Relaxed crystal structures

Mg3WN4 (I4/mmm), relaxed in r2SCAN:
{"group": "I4/mmm", "cell": {"a": 4.265, "c": 8.7}, "sites": [["W", "2a", 0, 0, 0], ["Mg", "2b", 0, 0, 0.5], ["Mg", "4d", 0, 0.5, 0.25], ["N", "4c", 0, 0.5, 0], ["N", "4e", 0, 0, 0.2264]]}
